Relaxed crystal structures

KSnO(AsO4) (Pna21), relaxed in r2SCAN:
{"group": "Pna2_1", "cell": {"a": 13.476, "b": 6.71, "c": 11.003}, "sites": [["K", "4a", 0.1125, 0.1911, 0], ["K", "4a", 0.1305, 0.775, 0.2614], ["Sn", "4a", 0.125, 0.5003, 0.5575], ["Sn", "4a", 0.2504, 0.2544, 0.3066], ["As", "4a", 0.0018, 0.6664, 0.8085], ["As", "4a", 0.1777, 0.0028, 0.5552], ["O", "4a", 0.0098, 0.4933, 0.4265], ["O", "4a", 0.0096, 0.5206, 0.683], ["O", "4a", 0.0973, 0.1836, 0.2874], ["O", "4a", 0.101, 0.8087, 0.5284], ["O", "4a", 0.0991, 0.8203, 0.8294], ["O", "4a", 0.1023, 0.1969, 0.5824], ["O", "4a", 0.2226, 0.4748, 0.4222], ["O", "4a", 0.2309, 0.5446, 0.6802], ["O", "4a", 0.2413, 0.4692, 0.1702], ["O", "4a", 0.2467, 0.5252, 0.9332]]}

Mg2SnO4 (P4122), relaxed in r2SCAN:
{"group": "P4_122", "cell": {"a": 6.113, "c": 8.635}, "sites": [["Mg", "4a", 0, 0.2327, 0], ["Sn", "4b", 0.5, 0.2343, 0], ["Mg", "4c", 0.251, 0.251, 0.375], ["O", "8d", -0.0132, 0.2532, 0.2422], ["O", "8d", 0.5218, 0.2551, 0.2405]]}

NaScSnO4 (P21/c), relaxed in r2SCAN:
{"group": "P2_1/c", "cell": {"a": 6.293, "b": 11.169, "c": 9.474, "beta": 90.01}, "sites": [["Na", "4e", 0.1257, 0.6454, 0.755], ["Na", "4e", 0.6301, 0.6481, 0.7575], ["Sc", "4e", 0.1192, 0.1074, 0.4188], ["Sn", "4e", 0.6251, 0.1047, 0.4188], ["Sc", "4e", 0.1182, 0.6126, 0.4325], ["Sn", "4e", 0.6235, 0.6137, 0.4346], ["O", "4e", 0.1352, 0.1566, 0.2047], ["O", "4e", 0.6197, 0.1568, 0.2082], ["O", "4e", 0.1278, 0.4843, 0.1175], ["O", "4e", 0.6215, 0.4819, 0.1162], ["O", "4e", 0.1333, 0.7832, 0.5231], ["O", "4e", 0.6199, 0.7841, 0.5183], ["O", "4e", 0.1293, 0.4251, 0.4262], ["O", "4e", 0.6206, 0.4276, 0.4214]]}

NaScSnO4 (Pmc21), relaxed in LDA:
{"group": "Pmc2_1", "cell": {"a": 3.111, "b": 11.045, "c": 9.369}, "sites": [["Na", "2a", 0, 0.1066, 0], ["Na", "2b", 0.5, 0.3962, 0.4873], ["Sc", "2a", 0, 0.1377, 0.6766], ["Sc", "2a", 0, 0.3537, 0.1693], ["Sn", "2b", 0.5, 0.141, 0.3321], ["Sn", "2b", 0.5, 0.3654, 0.8106], ["O", "2a", 0, 0.0293, 0.2758], ["O", "2a", 0, 0.2618, 0.3731], ["O", "2a", 0, 0.3314, 0.6672], ["O", "2a", 0, 0.4019, 0.9533], ["O", "2b", 0.5, 0.088, 0.5408], ["O", "2b", 0.5, 0.1809, 0.8201], ["O", "2b", 0.5, 0.2288, 0.1369], ["O", "2b", 0.5, 0.4606, 0.2392]]}

NaInSnO4 (Pmc21), relaxed in r2SCAN:
{"group": "Pmc2_1", "cell": {"a": 3.175, "b": 11.33, "c": 9.566}, "sites": [["Na", "2a", 0, 0.1042, 0], ["Na", "2b", 0.5, 0.3969, 0.4852], ["In", "2a", 0, 0.1389, 0.6761], ["In", "2a", 0, 0.3522, 0.1671], ["Sn", "2b", 0.5, 0.1408, 0.3327], ["Sn", "2b", 0.5, 0.3668, 0.8078], ["O", "2a", 0, 0.032, 0.2799], ["O", "2a", 0, 0.2579, 0.3759], ["O", "2a", 0, 0.3353, 0.6672], ["O", "2a", 0, 0.4046, 0.9469], ["O", "2b", 0.5, 0.0841, 0.5375], ["O", "2b", 0.5, 0.1865, 0.8244], ["O", "2b", 0.5, 0.2225, 0.1379], ["O", "2b", 0.5, 0.4626, 0.2381]]}

NaCrSnO4 (Pmc21), relaxed in r2SCAN:
{"group": "Pmc2_1", "cell": {"a": 3.062, "b": 10.893, "c": 9.219}, "sites": [["Na", "2a", 0, 0.1005, 0], ["Na", "2b", 0.5, 0.4069, 0.4823], ["Cr", "2a", 0, 0.1347, 0.6802], ["Cr", "2a", 0, 0.3546, 0.1597], ["Sn", "2b", 0.5, 0.149, 0.3272], ["Sn", "2b", 0.5, 0.3622, 0.8026], ["O", "2a", 0, 0.036, 0.2626], ["O", "2a", 0, 0.2767, 0.3567], ["O", "2a", 0, 0.3173, 0.6581], ["O", "2a", 0, 0.4061, 0.9461], ["O", "2b", 0.5, 0.095, 0.541], ["O", "2b", 0.5, 0.1719, 0.8149], ["O", "2b", 0.5, 0.2382, 0.125], ["O", "2b", 0.5, 0.4656, 0.2117]]}

Ca3Ga2Sn3O12 (I-42d), relaxed in r2SCAN:
{"group": "I-42d", "cell": {"a": 12.73, "c": 12.671}, "sites": [["Ca", "8c", 0, 0, 0.2493], ["Ca", "8d", 0.1174, 0.25, 0.125], ["Ca", "8d", 0.6299, 0.25, 0.125], ["Sn", "16e", 0.0007, 0.2472, 0.8787], ["Sn", "8d", 0.3744, 0.25, 0.125], ["Ga", "8d", 0.8741, 0.25, 0.125], ["Ga", "4a", 0, 0, 0], ["Ga", "4b", 0, 0, 0.5], ["O", "16e", -0.0338, 0.3033, 0.0258], ["O", "16e", 0.0243, 0.1928, 0.7247], ["O", "16e", 0.1517, 0.2199, 0.9264], ["O", "16e", -0.1503, 0.2727, 0.8191], ["O", "16e", 0.0489, 0.3977, 0.8421], ["O", "16e", -0.0527, 0.0979, 0.9056]]}

CrSnNbO6 (P42nm), relaxed in r2SCAN:
{"group": "P4_2nm", "cell": {"a": 4.686, "c": 9.241}, "sites": [["Cr", "2a", 0, 0, 0], ["Sn", "2a", 0, 0, 0.3321], ["Nb", "2a", 0, 0, 0.6669], ["O", "4c", 0.3008, 0.3008, 0.0052], ["O", "4c", 0.3096, 0.3096, 0.3313], ["O", "4c", 0.3025, 0.3025, 0.6614]]}

GaSnSbO6 (P42nm), relaxed in LDA:
{"group": "P4_2nm", "cell": {"a": 4.619, "c": 9.255}, "sites": [["Ga", "2a", 0, 0, 0], ["Sn", "2a", 0, 0, 0.3324], ["Sb", "2a", 0, 0, 0.6663], ["O", "4c", 0.3012, 0.3012, 0.0042], ["O", "4c", 0.3117, 0.3117, 0.3337], ["O", "4c", 0.3035, 0.3035, 0.6613]]}

CrSnSbO6 (P42nm), relaxed in r2SCAN:
{"group": "P4_2nm", "cell": {"a": 4.653, "c": 9.324}, "sites": [["Cr", "2a", 0, 0, 0], ["Sn", "2a", 0, 0, 0.3326], ["Sb", "2a", 0, 0, 0.666], ["O", "4c", 0.3027, 0.3027, 0.0044], ["O", "4c", 0.3118, 0.3118, 0.3325], ["O", "4c", 0.3029, 0.3029, 0.6624]]}

GaSnTaO6 (P42nm), relaxed in LDA:
{"group": "P4_2nm", "cell": {"a": 4.642, "c": 9.179}, "sites": [["Ga", "2a", 0, 0, 0], ["Sn", "2a", 0, 0, 0.3309], ["Ta", "2a", 0, 0, 0.6649], ["O", "4c", 0.2991, 0.2991, 0.0052], ["O", "4c", 0.3099, 0.3099, 0.3316], ["O", "4c", 0.3015, 0.3015, 0.6601]]}

Ga3Sn4Sb3O20 (Cmm2), relaxed in LDA:
{"group": "Cmm2", "cell": {"a": 6.565, "b": 6.523, "c": 15.496}, "sites": [["Ga", "2a", 0, 0, 0], ["Sb", "2b", 0, 0.5, 0.1012], ["Sn", "2a", 0, 0, 0.1996], ["Ga", "2b", 0, 0.5, 0.2996], ["Sb", "2a", 0, 0, 0.3992], ["Sn", "2b", 0, 0.5, 0.4974], ["Ga", "2a", 0, 0, 0.599], ["Sb", "2b", 0, 0.5, 0.6957], ["Sn", "2a", 0, 0, 0.7998], ["Sn", "2b", 0, 0.5, 0.9034], ["O", "4d", 0.3005, 0, 0.0048], ["O", "4e", 0, 0.1964, 0.0979], ["O", "4d", 0.3115, 0, 0.2011], ["O", "4e", 0, 0.1988, 0.3027], ["O", "4d", 0.303, 0, 0.3962], ["O", "4e", 0, 0.1882, 0.4996], ["O", "4d", 0.3011, 0, 0.6003], ["O", "4e", 0, 0.1961, 0.6957], ["O", "4d", 0.3101, 0, 0.7956], ["O", "4e", 0, 0.1915, 0.9025]]}

Rh3Sn4Sb3O20 (Cmm2), relaxed in LDA:
{"group": "Cmm2", "cell": {"a": 6.563, "b": 6.528, "c": 15.75}, "sites": [["Rh", "2a", 0, 0, 0], ["Sb", "2b", 0, 0.5, 0.0987], ["Sn", "2a", 0, 0, 0.1991], ["Rh", "2b", 0, 0.5, 0.2987], ["Sb", "2a", 0, 0, 0.3976], ["Sn", "2b", 0, 0.5, 0.4975], ["Rh", "2a", 0, 0, 0.598], ["Sb", "2b", 0, 0.5, 0.6952], ["Sn", "2a", 0, 0, 0.7992], ["Sn", "2b", 0, 0.5, 0.901], ["O", "4d", 0.3039, 0, 0.0022], ["O", "4e", 0, 0.1946, 0.098], ["O", "4d", 0.3123, 0, 0.1989], ["O", "4e", 0, 0.1953, 0.3008], ["O", "4d", 0.3052, 0, 0.3968], ["O", "4e", 0, 0.1875, 0.4979], ["O", "4d", 0.3043, 0, 0.5991], ["O", "4e", 0, 0.1952, 0.6966], ["O", "4d", 0.311, 0, 0.7943], ["O", "4e", 0, 0.1915, 0.9003]]}

Cr3Sn4Sb3O20 (Cmm2), relaxed in r2SCAN:
{"group": "Cmm2", "cell": {"a": 6.613, "b": 6.571, "c": 15.607}, "sites": [["Cr", "2a", 0, 0, 0], ["Sb", "2b", 0, 0.5, 0.1002], ["Sn", "2a", 0, 0, 0.199], ["Cr", "2b", 0, 0.5, 0.2991], ["Sb", "2a", 0, 0, 0.3983], ["Sn", "2b", 0, 0.5, 0.497], ["Cr", "2a", 0, 0, 0.5983], ["Sb", "2b", 0, 0.5, 0.6953], ["Sn", "2a", 0, 0, 0.7991], ["Sn", "2b", 0, 0.5, 0.9023], ["O", "4d", 0.3021, 0, 0.004], ["O", "4e", 0, 0.1972, 0.0979], ["O", "4d", 0.3118, 0, 0.1997], ["O", "4e", 0, 0.1973, 0.3021], ["O", "4d", 0.3023, 0, 0.3963], ["O", "4e", 0, 0.1881, 0.4982], ["O", "4d", 0.3026, 0, 0.5999], ["O", "4e", 0, 0.1971, 0.6957], ["O", "4d", 0.3101, 0, 0.7947], ["O", "4e", 0, 0.1918, 0.9014]]}

GaSnSbO6 (Pnc2), relaxed in r2SCAN:
{"group": "Pnc2", "cell": {"a": 5.091, "b": 4.602, "c": 16.877}, "sites": [["Ga", "2a", 0, 0, 0.056], ["Sn", "2a", 0, 0, 0.3873], ["Sb", "2a", 0, 0, 0.7198], ["Ga", "2b", 0.5, 0, 0.2784], ["Sn", "2b", 0.5, 0, 0.6118], ["Sb", "2b", 0.5, 0, 0.9476], ["O", "4c", 0.1623, 0.2672, 0.1305], ["O", "4c", 0.1761, 0.2725, 0.4651], ["O", "4c", 0.1735, 0.2664, 0.795], ["O", "4c", 0.3257, 0.7331, 0.2059], ["O", "4c", 0.3226, 0.7236, 0.5352], ["O", "4c", 0.3393, 0.7346, 0.8701]]}

GaSnSbO6 (Cmmm), relaxed in r2SCAN:
{"group": "Cmmm", "cell": {"a": 6.513, "b": 6.659, "c": 9.3}, "sites": [["Ga", "2a", 0, 0, 0], ["Ga", "2c", 0.5, 0, 0.5], ["Sb", "4k", 0, 0, 0.3327], ["Sn", "4l", 0, 0.5, 0.1666], ["O", "4g", 0.2972, 0, 0], ["O", "8n", 0, 0.1897, 0.1705], ["O", "8o", 0.304, 0, 0.3406], ["O", "4j", 0, 0.1932, 0.5]]}
